Relaxed surfaces of CsNdTe2 (R-3m)

Miller indices refer to the conventional cell with roughly a = 4.7 Å, c = 26.8 Å. A slab's termination, or an adsorbate's site, needn't be the most stable one. Unless it was free, the lattice is the bulk crystal's, which may come from another functional.

A (10-14) slab (4 Cs, 4 Nd and 8 Te atoms), relaxed in r2SCAN:
16
Lattice="4.6649 0 0 0 10.4393 0 0 0 27.2672" pbc="T T F"
Te 0 7.244 8.145
Cs 2.332 4.092 8.16
Te 0 1.046 8.705
Nd 2.332 9.258 8.76
Cs 0 6.227 11.808
Te 2.332 9.288 11.816
Nd 0 1.087 11.908
Te 2.332 3.238 12.12
Te 0 0.948 15.147
Nd 2.332 3.099 15.359
Te 0 5.337 15.451
Cs 2.332 8.398 15.459
Nd 0 5.367 18.507
Te 2.332 3.139 18.562
Cs 0 0.094 19.107
Te 2.332 7.381 19.122

A (10-17) slab (12 Cs, 12 Nd and 24 Te atoms), relaxed in r2SCAN:
48
Lattice="9.3297 0 0 -2.3324 12.9932 0 0 0 33.0623" pbc="T T F"
Cs 6.996 12.495 8.127
Te 0.007 9.986 9.268
Te 4.659 9.984 9.269
Te 0.003 5.769 9.892
Te 4.663 5.794 9.903
Nd 2.329 7.899 9.909
Nd 7.002 7.897 9.945
Cs 6.952 2.946 10.891
Cs 2.377 2.951 10.902
Te 0 0.121 11.926
Te 4.665 0.11 11.995
Nd 0.015 10.963 12.309
Nd 4.65 10.962 12.306
Te 2.331 8.771 12.83
Te 6.999 8.784 12.857
Cs 0 5.842 13.774
Cs 4.665 5.853 13.783
Te 2.334 3.018 14.807
Te 6.996 3.016 14.789
Nd -0.002 0.847 15.119
Nd 4.667 0.833 15.123
Te -0.011 11.658 15.445
Te 4.676 11.656 15.444
Cs 2.33 8.794 16.521
Cs 7 8.792 16.541
Te 0.011 5.927 17.617
Te 4.654 5.93 17.618
Nd 2.335 3.745 17.943
Nd 6.995 3.759 17.939
Te -0.002 1.575 18.255
Te 4.666 1.577 18.273
Cs 0 11.743 19.289
Cs 4.664 11.733 19.28
Te 2.331 8.801 20.205
Te 6.998 8.815 20.233
Nd -0.015 6.622 20.753
Nd 4.68 6.624 20.756
Te 2.332 4.471 21.136
Te 6.997 4.482 21.068
Cs -0.044 1.641 22.16
Cs 4.71 1.646 22.172
Nd 2.328 9.689 23.117
Nd 7.001 9.686 23.153
Te -0.003 11.816 23.17
Te 4.667 11.791 23.159
Te -0.007 7.599 23.794
Te 4.671 7.602 23.794
Cs 2.333 5.091 24.936

A (0001) slab (4 Cs, 4 Nd and 8 Te atoms), relaxed in r2SCAN:
16
Lattice="4.6649 0 0 0 8.0798 0 0 0 34.2647" pbc="T T F"
Cs 0 0 8.597
Te 0 2.716 10.911
Te 2.332 6.712 10.925
Nd 2.332 1.375 12.662
Nd 0 5.358 12.673
Te 2.332 4.049 14.422
Te 0 8.071 14.401
Cs 0 2.665 17.143
Cs 2.332 6.761 17.121
Te 0 5.377 19.843
Te 2.332 1.355 19.863
Nd 2.332 4.068 21.592
Nd 0 8.051 21.603
Te 0 2.715 23.34
Te 2.332 6.711 23.354
Cs 2.332 1.346 25.668

A (10-11) slab (8 Cs, 8 Nd and 16 Te atoms), relaxed in r2SCAN:
32
Lattice="9.3391 0 0 2.3301 9.0341 0 0 0 32.3594" pbc="T T F"
Cs 2.678 8.96 7.93
Te 3.532 1.478 9.043
Te 4.68 6.041 9.053
Nd 5.586 3.389 10.39
Nd 6.78 7.876 10.418
Te 7.093 0.595 11.159
Te 8.179 5.1 11.24
Cs 1.119 2.183 11.99
Cs 2.243 6.583 11.99
Te 4.491 3.646 13.228
Te 5.65 8.191 13.234
Nd 5.886 0.889 14.179
Nd 7.023 5.417 14.192
Te 9.459 7.192 15.234
Te 8.279 2.685 15.261
Cs 2.333 4.211 16.184
Cs 3.492 8.739 16.176
Te 4.555 1.231 17.098
Te 5.705 5.758 17.126
Nd 6.949 3.027 18.18
Nd 8.142 7.533 18.167
Te 8.343 0.27 19.131
Te 9.514 4.759 19.125
Cs 2.376 1.733 20.369
Cs 3.582 6.367 20.369
Te 6.985 7.85 21.119
Te 5.742 3.321 21.201
Nd 8.384 5.074 21.942
Nd 7.248 0.527 21.969
Te 9.302 2.438 23.316
Te 10.485 6.909 23.307
Cs 3.147 3.99 24.43
